Relaxed surfaces of MnNi4 (Cmmm)

Miller indices refer to the conventional cell with roughly a = 3.5 Å, b = 17.6 Å, c = 3.5 Å. A slab's termination, or an adsorbate's site, needn't be the most stable one. Unless it was free, the lattice is the bulk crystal's, which may come from another functional.

A (151) slab (12 Mn and 48 Ni atoms, net moment 78.7 μB), relaxed in r2SCAN+rVV10:
60
Lattice="4.9783 0 0 1.2325 10.7905 0 0 0 24.4951" pbc="T T F"
Mn 1.235 3.598 7.069
Mn 4.97 10.044 7.06
Ni 2.479 1.428 7.209
Ni 4.986 1.427 7.208
Ni 3.73 3.619 7.217
Ni 2.499 5.776 7.234
Ni 4.959 5.778 7.242
Ni 1.259 7.849 7.193
Ni 3.716 7.848 7.205
Ni 2.479 10.045 7.204
Ni 1.244 2.186 9.191
Mn 3.733 2.167 9.205
Ni 2.474 4.34 9.214
Ni 4.987 4.325 9.203
Ni 3.737 6.447 9.202
Ni 1.231 6.461 9.187
Mn 2.483 8.62 9.208
Ni 4.975 8.637 9.174
Ni 3.735 10.781 9.181
Ni 6.205 10.783 9.182
Mn 1.248 0.733 11.221
Ni 3.738 0.736 11.239
Ni 2.49 2.898 11.243
Ni 1.243 5.007 11.207
Ni 3.734 5.014 11.223
Ni 2.487 7.177 11.231
Mn 4.976 7.195 11.231
Ni 1.239 9.357 11.23
Ni 3.73 9.357 11.228
Ni 4.98 2.916 11.252
Ni 3.735 3.568 13.243
Ni 2.493 1.477 13.288
Ni 4.981 1.47 13.272
Ni 1.246 3.586 13.252
Ni 4.977 5.748 13.256
Mn 2.488 5.751 13.274
Ni 1.239 7.917 13.267
Ni 3.73 7.917 13.265
Ni 2.482 10.097 13.264
Mn 4.971 10.079 13.264
Ni 2.505 0.023 15.308
Ni 4.977 0.037 15.293
Ni 1.262 2.144 15.281
Ni 3.727 2.159 15.292
Ni 2.492 4.298 15.304
Mn 4.981 4.317 15.29
Ni 1.234 6.493 15.315
Ni 3.742 6.492 15.314
Ni 4.972 8.638 15.321
Mn 2.486 8.655 15.287
Ni 1.237 0.708 17.262
Ni 3.755 0.706 17.253
Ni 4.984 2.865 17.278
Ni 1.257 5.056 17.286
Ni 3.728 5.057 17.287
Ni 2.49 7.23 17.291
Ni 1.253 9.426 17.291
Ni 3.71 9.426 17.302
Mn 2.502 2.886 17.426
Mn 4.977 7.23 17.435

A (171) slab (12 Mn and 48 Ni atoms, net moment 78.9 μB), relaxed in r2SCAN+rVV10:
60
Lattice="4.9783 0 0 -1.2614 12.394 0 0 0 24.6064" pbc="T T F"
Ni 1.235 9.867 7.265
Ni 3.715 9.863 7.268
Mn 2.473 12.021 7.434
Ni -0.016 11.981 7.585
Ni 0.005 1.737 7.927
Ni 2.477 1.738 7.929
Mn 1.236 3.91 8.136
Ni 3.728 3.9 8.291
Ni -0.025 6.033 8.661
Ni 2.483 6.016 8.657
Ni 1.24 8.086 8.88
Ni 3.717 8.087 8.891
Mn -0.013 10.241 9.334
Ni 2.476 10.257 9.285
Ni 1.239 12.388 9.644
Ni 3.706 12.39 9.644
Mn 3.73 2.137 10.016
Ni 1.241 2.159 10.002
Ni 0.011 4.266 10.361
Ni 2.47 4.282 10.371
Ni 1.236 6.374 10.69
Ni 3.726 6.358 10.705
Ni -0.007 8.49 11.049
Mn 2.479 8.507 11.033
Ni 1.235 10.648 11.432
Ni 3.718 10.648 11.431
Mn 1.245 0.392 11.766
Ni 3.735 0.389 11.787
Ni 2.486 2.529 12.144
Ni 0.001 2.538 12.158
Ni 1.241 4.607 12.448
Ni 3.735 4.616 12.462
Mn -0.003 6.752 12.841
Ni 2.486 6.756 12.82
Ni 1.241 8.891 13.176
Ni 3.724 8.891 13.175
Ni -0.012 11.049 13.557
Mn 2.48 11.032 13.574
Ni 0.006 0.771 13.916
Ni 2.495 0.786 13.901
Ni 1.231 2.879 14.246
Ni 3.75 2.863 14.235
Ni 0.001 4.986 14.605
Mn 2.49 5.008 14.591
Ni 1.253 7.149 14.963
Ni 3.72 7.15 14.962
Mn -0.007 9.298 15.272
Ni 2.483 9.282 15.321
Ni 1.242 11.452 15.716
Ni 3.72 11.453 15.727
Ni 1.267 1.112 15.946
Ni 3.738 1.129 15.949
Ni 2.493 3.245 16.316
Mn 0.006 3.235 16.471
Ni 1.237 5.408 16.68
Ni 3.743 5.407 16.678
Ni -0.003 7.558 17.022
Mn 2.486 7.518 17.172
Ni 1.244 9.675 17.339
Ni 3.724 9.672 17.342

A (131) slab (10 Mn and 40 Ni atoms, net moment 65.7 μB), relaxed in r2SCAN+rVV10:
50
Lattice="4.9783 0 0 -1.2518 9.5735 0 0 0 25.2638" pbc="T T F"
Ni -0.007 5.215 7.268
Ni 2.48 5.222 7.284
Mn 1.25 3.086 7.516
Ni 3.744 3.143 7.652
Ni 0.009 0.985 8.09
Ni 2.484 0.987 8.092
Mn 2.483 8.38 8.367
Ni -0.009 8.431 8.531
Ni 1.225 6.333 8.963
Ni 3.745 6.327 8.986
Ni 0.013 4.239 9.444
Ni 2.472 4.263 9.45
Ni 1.243 2.132 9.878
Mn 3.732 2.121 9.891
Ni 1.252 9.556 10.31
Ni 3.717 9.557 10.309
Mn -0.001 7.46 10.815
Ni 2.487 7.46 10.783
Ni 1.243 5.324 11.256
Ni 3.736 5.333 11.27
Ni 0.005 3.282 11.731
Ni 2.486 3.264 11.728
Mn 1.246 1.131 12.161
Ni 3.736 1.146 12.167
Ni 1.242 8.603 12.632
Ni 3.731 8.603 12.632
Ni 0 6.486 13.097
Mn 2.49 6.501 13.102
Ni 3.731 4.35 13.532
Ni 1.25 4.368 13.536
Ni 0 2.299 13.994
Ni 2.493 2.308 14.008
Mn 3.737 0.171 14.448
Ni 1.249 0.172 14.481
Ni 1.232 7.65 14.953
Ni 3.746 7.649 14.955
Mn 0.004 5.511 15.373
Ni 2.493 5.5 15.385
Ni 1.264 3.369 15.813
Ni 3.723 3.393 15.819
Ni -0.008 1.305 16.278
Ni 2.511 1.299 16.301
Ni 2.493 8.774 16.732
Mn 0.001 8.826 16.897
Ni 1.253 6.645 17.171
Ni 3.727 6.647 17.174
Ni -0.007 4.489 17.612
Mn 2.486 4.546 17.748
Ni 1.256 2.41 17.979
Ni 3.743 2.417 17.996

A (191) slab (14 Mn and 56 Ni atoms, net moment 92.9 μB), relaxed in r2SCAN+rVV10:
70
Lattice="4.9783 0 0 1.2229 14.254 0 0 0 24.7808" pbc="T T F"
Mn 3.714 7.658 7.115
Ni 1.225 7.877 7.253
Ni 1.237 1.583 7.613
Ni 3.726 1.577 7.618
Ni 2.485 9.797 7.826
Ni 4.939 9.795 7.825
Ni 2.495 3.565 8.107
Ni 4.953 3.571 8.107
Mn 1.221 11.909 8.29
Mn 1.231 5.733 8.546
Ni 3.714 11.868 8.453
Ni 3.72 5.675 8.643
Ni 2.472 13.918 9.042
Ni 4.937 13.923 9.055
Ni 2.484 7.8 9.287
Ni 4.946 7.802 9.288
Ni 4.988 1.696 9.649
Ni 2.464 1.699 9.654
Ni 1.223 9.928 9.93
Mn 3.711 9.897 9.952
Ni 1.234 3.812 10.225
Mn 3.723 3.784 10.254
Ni 4.969 11.967 10.547
Ni 2.45 11.988 10.559
Ni 2.466 5.869 10.804
Ni 4.973 5.869 10.803
Ni 1.218 14.01 11.141
Ni 3.707 13.996 11.154
Mn 1.226 7.954 11.444
Ni 3.715 7.943 11.465
Mn 1.236 1.845 11.82
Ni 3.727 1.823 11.801
Ni 2.467 10.022 12.103
Ni 4.963 10.028 12.117
Ni 2.48 3.912 12.39
Ni 4.969 3.912 12.39
Ni 1.219 12.05 12.664
Ni 3.715 12.056 12.678
Ni 1.232 6.001 12.98
Mn 3.723 5.979 12.961
Ni 2.467 14.135 13.316
Mn 4.956 14.124 13.337
Ni 2.475 8.082 13.627
Ni 4.964 8.068 13.64
Ni 2.493 1.955 13.977
Ni 4.965 1.956 13.978
Ni 1.213 10.111 14.234
Ni 3.732 10.09 14.222
Mn 1.236 4.04 14.527
Ni 3.725 4.012 14.556
Mn 2.471 12.182 14.829
Ni 4.959 12.15 14.851
Ni 2.495 6.125 15.127
Ni 4.949 6.128 15.132
Ni 0.013 0.022 15.493
Ni 2.475 0.024 15.493
Ni 1.245 8.156 15.725
Ni 3.71 8.16 15.738
Ni 1.239 2.149 16.138
Mn 3.728 2.091 16.235
Ni 2.468 10.21 16.327
Mn 4.961 10.169 16.49
Ni 2.464 4.259 16.674
Ni 4.984 4.253 16.673
Ni 1.243 12.283 16.956
Ni 3.697 12.281 16.955
Ni 1.233 6.247 17.163
Ni 3.722 6.241 17.168
Ni 4.957 14.201 17.528
Mn 1.245 0.166 17.666

A (191) slab (14 Mn and 56 Ni atoms, net moment 92.3 μB), relaxed in r2SCAN+rVV10:
70
Lattice="4.9783 0 0 1.2229 14.254 0 0 0 26.0442" pbc="T T F"
Ni 1.214 12.061 7.289
Ni 3.73 12.056 7.292
Mn 4.958 14.172 7.716
Ni 2.471 14.114 7.855
Ni 2.477 1.945 8.461
Ni 4.986 1.944 8.459
Ni 1.238 10.11 8.751
Ni 3.716 10.105 8.755
Mn 1.238 4.073 8.929
Ni 3.73 4.042 9.081
Ni 4.962 12.172 9.338
Mn 2.473 12.172 9.384
Ni 2.486 6.099 9.698
Ni 4.956 6.117 9.706
Ni 4.969 0 9.952
Ni 3.726 14.252 9.952
Ni 1.241 8.135 10.14
Ni 3.714 8.134 10.15
Ni 1.242 2.099 10.57
Mn 3.731 2.079 10.581
Ni 2.475 10.207 10.861
Mn 4.966 10.214 10.871
Ni 4.99 4.146 11.177
Ni 2.471 4.162 11.189
Ni 1.225 12.303 11.522
Ni 3.719 12.303 11.522
Ni 1.234 6.193 11.756
Ni 3.73 6.176 11.771
Mn 1.246 0.124 12.108
Ni 3.735 0.122 12.124
Mn 2.48 8.26 12.349
Ni 4.971 8.255 12.353
Ni 2.486 2.201 12.738
Ni 4.98 2.206 12.753
Ni 1.233 10.342 13.022
Ni 3.722 10.342 13.022
Ni 1.24 4.224 13.291
Ni 3.734 4.229 13.306
Ni 2.473 12.429 13.692
Mn 4.964 12.424 13.695
Ni 2.485 6.308 13.92
Mn 4.975 6.305 13.936
Ni 4.987 0.237 14.289
Ni 2.49 0.254 14.273
Ni 1.24 8.381 14.522
Ni 3.725 8.381 14.522
Ni 1.23 2.284 14.867
Ni 3.749 2.268 14.855
Mn 2.478 10.47 15.173
Ni 4.968 10.477 15.183
Ni 4.978 4.331 15.474
Mn 2.49 4.351 15.464
Ni 1.224 12.549 15.904
Ni 3.73 12.55 15.895
Ni 1.251 6.43 16.092
Ni 3.718 6.432 16.092
Ni 1.265 0.313 16.338
Ni 3.734 0.331 16.347
Ni 2.481 8.512 16.706
Mn 4.97 8.512 16.66
Ni 2.491 2.388 16.964
Mn 4.983 2.356 17.115
Ni 1.227 10.574 17.293
Ni 3.727 10.579 17.289
Ni 1.235 4.486 17.585
Ni 3.743 4.485 17.583
Ni 4.973 6.57 18.189
Mn 2.485 6.512 18.328
Ni 1.251 8.623 18.755
Ni 3.714 8.628 18.753

A (001) slab (6 Mn and 24 Ni atoms, net moment 39.3 μB), relaxed in r2SCAN+rVV10 with the first 10 atoms held:
30
Lattice="3.5168 0 0 -1.7584 8.8154 0 0 0 23.089" pbc="T T F"
Ni 1.758 0 10.664
Mn 0 1.775 10.664
Ni 1.758 3.549 10.664
Ni 0 5.266 10.664
Mn 1.758 7.041 10.664
Ni 0 0 12.425
Ni 1.758 1.784 12.425
Ni 0 3.567 12.425
Ni 1.758 5.248 12.425
Ni 0 7.031 12.425
Mn 0 1.807 7.04
Mn 1.758 7.009 7.04
Ni 1.758 0 7.244
Ni 1.758 3.584 7.246
Ni 0 5.232 7.246
Ni 0 0 8.881
Ni 1.758 1.777 8.882
Ni 0 3.544 8.912
Ni 1.758 5.271 8.912
Ni 0 7.038 8.882
Ni 1.758 0 14.211
Mn 0 1.766 14.186
Ni 1.758 3.541 14.207
Ni 0 5.274 14.207
Mn 1.758 7.049 14.186
Ni 0 0 15.921
Ni 1.758 1.763 15.917
Ni 0 3.55 15.884
Ni 1.758 5.265 15.884
Ni 0 7.052 15.917

A (010) slab (4 Mn and 16 Ni atoms, net moment 25.9 μB), relaxed in r2SCAN+rVV10:
20
Lattice="3.5168 0 0 0 3.5236 0 0 0 30.2301" pbc="T T F"
Ni 0 0 7.186
Ni 1.758 1.762 7.187
Ni 1.758 0 8.904
Mn 0 1.762 8.932
Ni 0 0 10.709
Ni 1.758 1.762 10.709
Ni 1.758 0 12.49
Mn 0 1.762 12.483
Ni 0 0 14.276
Ni 1.758 1.762 14.258
Ni 1.758 0 15.954
Ni 0 1.762 15.972
Ni 0 0 17.74
Mn 1.758 1.762 17.747
Ni 1.758 0 19.521
Ni 0 1.762 19.521
Ni 0 0 21.326
Mn 1.758 1.762 21.298
Ni 1.758 0 23.044
Ni 0 1.762 23.043

A (150) slab (10 Mn and 40 Ni atoms, net moment 66 μB), relaxed in r2SCAN+rVV10 with the first 20 atoms held:
50
Lattice="3.5236 0 0 0 12.4503 0 0 0 25.5306" pbc="T T F"
Ni 0 2.462 10.877
Ni 0 4.967 10.891
Ni 0 7.472 10.906
Ni 0 9.976 10.92
Ni 0 12.408 10.862
Mn 1.762 1.227 12.128
Ni 1.762 3.725 12.136
Mn 1.762 6.224 12.145
Ni 1.762 11.179 12.12
Ni 1.762 8.722 12.153
Ni 0 2.483 13.381
Ni 0 4.988 13.396
Ni 0 7.493 13.41
Ni 0 9.924 13.352
Ni 0 12.429 13.367
Ni 1.762 1.242 14.626
Mn 1.762 3.74 14.635
Ni 1.762 6.238 14.643
Ni 1.762 8.696 14.61
Mn 1.762 11.194 14.618
Mn 1.762 6.188 7.11
Mn 1.762 11.187 7.122
Ni 1.762 3.643 7.247
Ni 1.762 1.254 7.281
Ni 1.762 8.694 7.278
Ni 0 2.456 8.314
Ni 0 0.002 8.395
Ni 0 4.941 8.352
Ni 0 7.443 8.367
Ni 0 9.96 8.387
Ni 1.762 6.208 9.629
Ni 1.762 11.206 9.647
Ni 1.762 1.202 9.654
Mn 1.762 3.714 9.66
Mn 1.762 8.705 9.672
Ni 0 7.438 15.837
Ni 0 0 15.869
Ni 0 2.501 15.879
Ni 0 5.009 15.875
Ni 0 9.944 15.853
Mn 1.762 1.255 17.138
Ni 1.762 6.204 17.143
Mn 1.762 8.703 17.118
Ni 1.762 11.204 17.15
Ni 1.762 3.763 17.173
Ni 0 4.993 18.246
Ni 0 2.527 18.295
Ni 0 7.436 18.27
Ni 0 9.967 18.265
Ni 0 12.437 18.282

A (111) slab (10 Mn and 40 Ni atoms, net moment 65.7 μB), relaxed in r2SCAN+rVV10 with the first 18 atoms held:
50
Lattice="4.9783 0 0 1.2422 8.9028 0 0 0 26.1073" pbc="T T F"
Ni 1.252 1.244 11.086
Mn 3.741 1.236 11.085
Ni 1.252 4.675 11.571
Ni 3.741 4.693 11.573
Ni 1.252 8.207 12.069
Ni 3.741 8.207 12.069
Ni 2.499 2.818 12.566
Ni 4.988 2.836 12.568
Mn 2.499 6.275 13.054
Ni 4.988 6.266 13.052
Mn 1.257 0.888 13.55
Ni 3.746 0.896 13.551
Ni 1.257 4.345 14.038
Ni 3.746 4.327 14.035
Ni 1.257 7.859 14.534
Ni 3.746 7.859 14.534
Ni 2.504 2.488 15.033
Ni 4.993 2.47 15.03
Ni 3.776 8.895 7.247
Ni 6.21 8.891 7.251
Ni 2.491 3.546 7.74
Ni 4.977 3.543 7.726
Mn 2.495 6.886 8.025
Ni 4.977 6.98 8.163
Mn 1.258 1.611 8.6
Ni 3.75 1.616 8.581
Ni 1.239 5.052 9.099
Ni 3.752 5.051 9.112
Ni 1.262 8.554 9.6
Ni 3.73 8.554 9.599
Ni 2.494 3.188 10.102
Ni 4.987 3.162 10.109
Ni 2.496 6.623 10.576
Mn 4.987 6.631 10.605
Ni 2.503 5.925 15.534
Mn 4.993 5.936 15.516
Ni 1.26 0.536 16.026
Mn 3.747 0.53 15.981
Ni 1.273 3.989 16.501
Ni 3.737 4.006 16.504
Ni 1.252 7.503 17.025
Ni 3.754 7.502 17.025
Ni 2.512 2.1 17.51
Ni 4.993 2.099 17.493
Ni 4.986 5.554 17.953
Mn 2.499 5.653 18.087
Ni 3.756 0.202 18.352
Mn 1.265 0.167 18.516
Ni 1.269 3.627 18.84
Ni 3.756 3.634 18.85

A (241) slab (14 Mn and 56 Ni atoms, net moment 93.6 μB), relaxed in r2SCAN+rVV10 with the first 26 atoms held:
70
Lattice="7.8759 0 0 -2.3676 9.3602 0 0 0 24.5113" pbc="T T F"
Ni -0.791 4.136 10.392
Ni 5.508 6 10.562
Mn 3.932 7.953 10.7
Ni 4.723 0.529 10.844
Mn 3.147 2.465 10.989
Ni 1.57 4.418 11.127
Ni -0.006 6.282 11.297
Ni -1.582 8.209 11.444
Ni 7.085 0.793 11.585
Ni 5.508 2.738 11.727
Ni 3.932 4.665 11.874
Ni 2.355 6.529 12.044
Mn 0.779 8.482 12.182
Ni 1.57 1.058 12.326
Mn -0.006 2.994 12.47
Ni 6.293 4.947 12.609
Ni 4.717 6.811 12.779
Ni 3.141 8.738 12.926
Ni 3.932 1.322 13.067
Ni 2.355 3.267 13.208
Ni 0.779 5.194 13.356
Ni -0.797 7.058 13.526
Mn 5.502 9.011 13.664
Ni 6.293 1.587 13.808
Mn 4.717 3.523 13.952
Ni 3.141 5.475 14.091
Ni -1.649 8.618 7.246
Ni 7.071 1.128 7.397
Ni 5.549 3.069 7.552
Ni 4.01 4.94 7.708
Mn 2.324 6.856 7.706
Ni 0.759 8.873 7.949
Mn 1.586 1.471 7.962
Ni -0.034 3.356 8.218
Ni 6.28 5.221 8.364
Ni 4.714 7.14 8.463
Ni 3.122 9.074 8.596
Ni 3.946 1.66 8.752
Ni 2.372 3.633 8.883
Ni 0.774 5.446 9.089
Mn -0.772 7.402 9.187
Ni 5.506 9.351 9.371
Mn 6.302 1.915 9.549
Ni 4.713 3.858 9.653
Ni 3.128 5.757 9.805
Ni 1.567 7.675 9.944
Ni 2.352 0.276 10.098
Ni 0.798 2.208 10.238
Ni 1.562 7.349 14.236
Ni -0.022 9.277 14.413
Ni 0.798 1.837 14.561
Ni -0.791 3.814 14.704
Ni 5.531 5.729 14.843
Ni 3.937 7.616 14.985
Mn 4.715 0.204 15.099
Ni 3.147 2.136 15.328
Mn 1.556 4.036 15.522
Ni 0.016 6.03 15.561
Ni -1.583 7.854 15.778
Ni 7.076 0.422 15.903
Ni 5.49 2.427 16.027
Ni 3.963 4.351 16.16
Ni 2.372 6.251 16.257
Ni 0.8 8.12 16.425
Ni -0.134 2.556 16.647
Mn 1.599 0.699 16.683
Ni 4.644 6.559 16.935
Mn 6.343 4.643 16.951
Ni 3.088 8.371 17.09
Ni 4.057 0.956 17.255

A (241) slab (14 Mn and 56 Ni atoms, net moment 93.4 μB), relaxed in r2SCAN+rVV10 with the first 26 atoms held:
70
Lattice="7.8759 0 0 -2.3676 9.3602 0 0 0 24.5051" pbc="T T F"
Ni 0.785 2.209 10.386
Ni -0.791 4.136 10.533
Ni 5.508 6 10.703
Mn 3.932 7.953 10.841
Ni 4.723 0.529 10.986
Mn 3.147 2.465 11.13
Ni 1.57 4.418 11.268
Ni -0.006 6.282 11.438
Ni -1.582 8.209 11.585
Ni 7.085 0.793 11.727
Ni 5.508 2.738 11.868
Ni 3.932 4.665 12.015
Ni 2.355 6.529 12.185
Mn 0.779 8.482 12.323
Ni 1.57 1.058 12.467
Mn -0.006 2.994 12.612
Ni 6.293 4.947 12.75
Ni 4.717 6.811 12.92
Ni 3.141 8.738 13.067
Ni 3.932 1.322 13.208
Ni 2.355 3.267 13.349
Ni 0.779 5.194 13.497
Ni -0.797 7.058 13.667
Mn 5.502 9.011 13.805
Ni 6.293 1.587 13.949
Mn 4.717 3.523 14.093
Ni -0.15 6.633 7.261
Ni -1.6 8.602 7.391
Ni 7.067 1.096 7.525
Ni 5.535 3.06 7.692
Mn 2.334 6.864 7.815
Ni 4.019 4.941 7.857
Mn 1.591 1.461 8.1
Ni 0.754 8.81 8.079
Ni -0.037 3.346 8.335
Ni 6.288 5.213 8.487
Ni 4.718 7.146 8.594
Ni 3.119 9.074 8.74
Ni 3.945 1.649 8.881
Ni 2.375 3.626 9.025
Ni 0.78 5.453 9.2
Mn -0.803 7.425 9.403
Ni 7.869 -0.001 9.51
Mn 6.302 1.917 9.682
Ni 4.718 3.86 9.804
Ni 3.124 5.759 9.94
Ni 1.575 7.675 10.095
Ni 2.355 0.283 10.24
Ni 3.133 5.455 14.219
Ni 1.566 7.359 14.378
Ni -0.012 9.282 14.558
Ni 0.799 1.842 14.697
Ni -0.794 3.807 14.846
Ni 5.528 5.728 14.978
Ni 3.93 7.621 15.124
Mn 4.684 0.233 15.31
Ni 3.153 2.16 15.44
Mn 1.555 4.032 15.667
Ni 0.016 6.008 15.686
Ni -1.582 7.854 15.923
Ni 7.085 0.424 16.039
Ni 5.494 2.421 16.164
Ni 3.96 4.344 16.283
Ni 2.366 6.245 16.382
Ni 0.805 8.059 16.536
Mn 1.63 0.705 16.793
Ni -0.121 2.559 16.791
Mn 6.34 4.659 17.085
Ni 4.621 6.536 17.056
Ni 3.132 8.376 17.224

A (111) slab (10 Mn and 40 Ni atoms, net moment 65.4 μB), relaxed in r2SCAN+rVV10:
50
Lattice="4.9783 0 0 1.2422 8.9028 0 0 0 26.1073" pbc="T T F"
Mn 1.243 2.347 7.115
Ni 3.731 2.293 7.293
Ni 1.241 5.708 7.727
Ni 3.726 5.715 7.713
Ni 2.474 0.376 8.139
Ni 5.001 0.371 8.134
Ni 2.498 3.884 8.628
Ni 4.971 3.879 8.619
Ni 2.496 7.335 9.047
Mn 4.981 7.336 9.072
Ni 1.244 1.942 9.589
Mn 3.735 1.91 9.645
Ni 1.239 5.384 10.095
Ni 3.738 5.404 10.101
Ni 1.246 8.886 10.587
Ni 3.734 8.885 10.588
Ni 2.49 3.516 11.097
Ni 4.978 3.53 11.096
Mn 2.489 6.974 11.563
Ni 4.978 6.968 11.574
Mn 1.249 1.578 12.057
Ni 3.738 1.586 12.083
Ni 1.243 5.043 12.559
Ni 3.739 5.025 12.555
Ni 1.247 8.555 13.054
Ni 3.736 8.555 13.054
Ni 4.987 3.164 13.549
Ni 2.491 3.182 13.552
Ni 2.492 6.621 14.024
Mn 4.982 6.629 14.05
Ni 1.252 1.239 14.533
Mn 3.741 1.233 14.545
Ni 1.252 4.677 15.012
Ni 3.74 4.691 15.011
Ni 1.248 8.224 15.52
Ni 3.738 8.224 15.519
Ni 2.492 2.803 16.006
Ni 4.991 2.822 16.013
Mn 2.495 6.296 16.462
Ni 4.986 6.265 16.518
Mn 1.25 0.871 17.035
Ni 3.734 0.872 17.06
Ni 1.259 4.328 17.488
Ni 3.732 4.323 17.479
Ni 1.229 7.836 17.973
Ni 3.756 7.831 17.968
Ni 2.505 2.492 18.394
Ni 4.989 2.498 18.38
Ni 2.499 5.914 18.814
Mn 4.988 5.86 18.992

A (132) slab (14 Mn and 56 Ni atoms, net moment 93.2 μB), relaxed in r2SCAN+rVV10 with the first 26 atoms held:
70
Lattice="7.8668 0 0 -3.1504 9.1266 0 0 0 24.7723" pbc="T T F"
Ni 4.723 6.384 10.482
Mn 5.512 0.899 10.642
Ni 3.15 4.457 10.781
Ni 0.789 8.107 10.944
Ni 1.578 2.63 11.107
Mn -0.783 6.189 11.245
Ni 0.006 0.704 11.406
Ni 5.512 4.271 11.546
Ni 3.15 7.903 11.704
Ni 3.939 2.409 11.863
Ni 1.578 5.976 12.003
Mn 2.367 0.491 12.164
Ni 0.006 4.05 12.302
Ni -2.355 7.699 12.465
Ni 6.301 2.222 12.628
Mn 3.939 5.781 12.766
Ni 4.729 0.296 12.927
Ni 2.367 3.863 13.068
Ni 0.006 7.495 13.226
Ni 0.795 2.001 13.384
Ni -1.566 5.568 13.525
Mn 7.09 0.083 13.685
Ni 4.729 3.642 13.824
Ni 2.367 7.291 13.987
Ni 3.156 1.815 14.149
Mn 0.795 5.373 14.288
Ni 4.652 9.07 7.259
Ni 5.558 3.65 7.46
Ni 3.108 7.214 7.543
Mn 3.903 1.753 7.571
Ni 1.599 5.279 7.851
Ni -0.812 8.877 7.972
Ni -0.016 3.456 8.127
Mn -2.351 6.91 8.115
Ni 6.289 1.524 8.344
Ni 3.898 5.073 8.484
Ni 1.565 8.735 8.637
Ni 2.362 3.237 8.829
Ni 0.019 6.809 8.952
Mn 0.808 1.335 9.08
Ni -1.547 4.901 9.281
Ni 3.934 8.518 9.428
Ni 4.711 3.035 9.59
Mn 2.363 6.606 9.756
Ni 3.148 1.11 9.866
Ni 0.779 4.689 10.033
Ni -1.584 8.295 10.172
Ni -0.786 2.808 10.347
Ni -1.569 9.008 14.456
Ni -0.78 3.462 14.589
Ni 4.751 7.106 14.765
Ni 5.532 1.586 14.888
Ni 3.159 5.152 15.06
Mn 0.791 8.789 15.171
Ni 1.599 3.228 15.339
Ni -0.773 6.87 15.552
Ni -0.003 1.351 15.659
Mn 5.513 4.981 15.906
Ni 3.138 8.619 15.979
Ni 3.953 3.05 16.096
Ni 1.553 6.643 16.265
Ni 2.409 1.195 16.449
Ni 0.042 4.735 16.557
Ni 6.325 2.801 16.794
Mn -2.312 8.425 16.806
Ni 3.816 6.564 16.901
Ni 4.705 1.028 17.068
Mn 2.411 4.502 17.368
Ni 0.147 8.211 17.391
Ni 0.745 2.618 17.47

A (041) slab (8 Mn and 32 Ni atoms, net moment 53.2 μB), relaxed in r2SCAN+rVV10 with the first 16 atoms held:
40
Lattice="3.5168 0 0 -1.7584 11.286 0 0 0 25.0321" pbc="T T F"
Mn 1.758 7.172 10.428
Ni 1.758 9.672 10.685
Ni 0 0.813 11
Ni 0 3.292 11.274
Ni 0 5.786 11.536
Ni 0 8.279 11.798
Ni 0 10.758 12.072
Ni 1.758 1.899 12.388
Mn 1.758 4.399 12.644
Ni 1.758 6.886 12.912
Mn 1.758 9.372 13.18
Ni 0 0.586 13.437
Ni 0 3.013 13.752
Ni 0 5.492 14.026
Ni 0 7.986 14.288
Ni 0 10.479 14.551
Mn 0 11.202 7.116
Ni 1.758 2.444 7.512
Mn 1.758 4.985 7.633
Ni 1.758 7.512 8.035
Ni 1.758 9.929 8.31
Ni 0 1.09 8.471
Ni 0 3.595 8.74
Ni 0 6.098 9.001
Ni 0 8.584 9.276
Ni 0 10.985 9.625
Mn 1.758 2.205 9.9
Ni 1.758 4.692 10.141
Ni 1.758 1.672 14.819
Ni 1.758 4.106 15.107
Mn 1.758 6.611 15.366
Ni 1.758 9.089 15.71
Mn 0 0.287 15.962
Ni 0 2.781 16.239
Ni 0 5.213 16.567
Ni 0 7.715 16.746
Ni 0 10.161 16.961
Ni 1.758 1.431 17.217
Ni 1.758 3.878 17.479
Ni 1.758 6.311 17.723

A (061) slab (10 Mn and 40 Ni atoms, net moment 66.8 μB), relaxed in r2SCAN+rVV10 with the first 18 atoms held:
50
Lattice="3.5168 0 0 -1.7584 13.7642 0 0 0 25.3362" pbc="T T F"
Ni 1.758 8.352 10.767
Mn 1.758 5.862 11.002
Ni 1.758 3.361 11.25
Ni 1.758 0.92 11.426
Ni 0 12.201 11.653
Ni 0 9.705 11.895
Ni 0 7.209 12.137
Ni 0 4.726 12.364
Ni 0 2.285 12.541
Mn 1.758 13.548 12.789
Ni 1.758 11.058 13.023
Mn 1.758 8.568 13.258
Ni 1.758 6.067 13.506
Ni 1.758 3.626 13.683
Ni 1.758 1.143 13.91
Ni 0 12.411 14.152
Ni 0 9.916 14.394
Ni 0 7.432 14.621
Ni 0 6.6 7.235
Ni 0 4.251 7.482
Ni 0 1.777 7.717
Ni 1.758 13.118 7.941
Ni 1.758 10.704 8.141
Mn 1.758 8.168 8.221
Ni 1.758 5.624 8.49
Mn 1.758 3.129 8.744
Ni 1.758 0.643 8.948
Ni 0 11.978 9.1
Ni 0 9.507 9.366
Ni 0 7.014 9.617
Ni 0 4.504 9.894
Ni 0 2.014 10.121
Ni 1.758 13.339 10.32
Mn 1.758 10.839 10.553
Ni 0 4.992 14.82
Mn 0 2.491 15.039
Ni 0 0.003 15.298
Mn 1.758 11.282 15.493
Ni 1.758 8.768 15.716
Ni 1.758 6.348 15.981
Ni 1.758 3.872 16.213
Ni 1.758 1.355 16.452
Ni 0 12.619 16.692
Ni 0 10.14 16.94
Ni 0 7.726 17
Ni 0 2.709 17.425
Mn 0 5.245 17.376
Mn 0 0.205 17.817
Ni 1.758 11.376 17.902
Ni 1.758 8.962 18.074
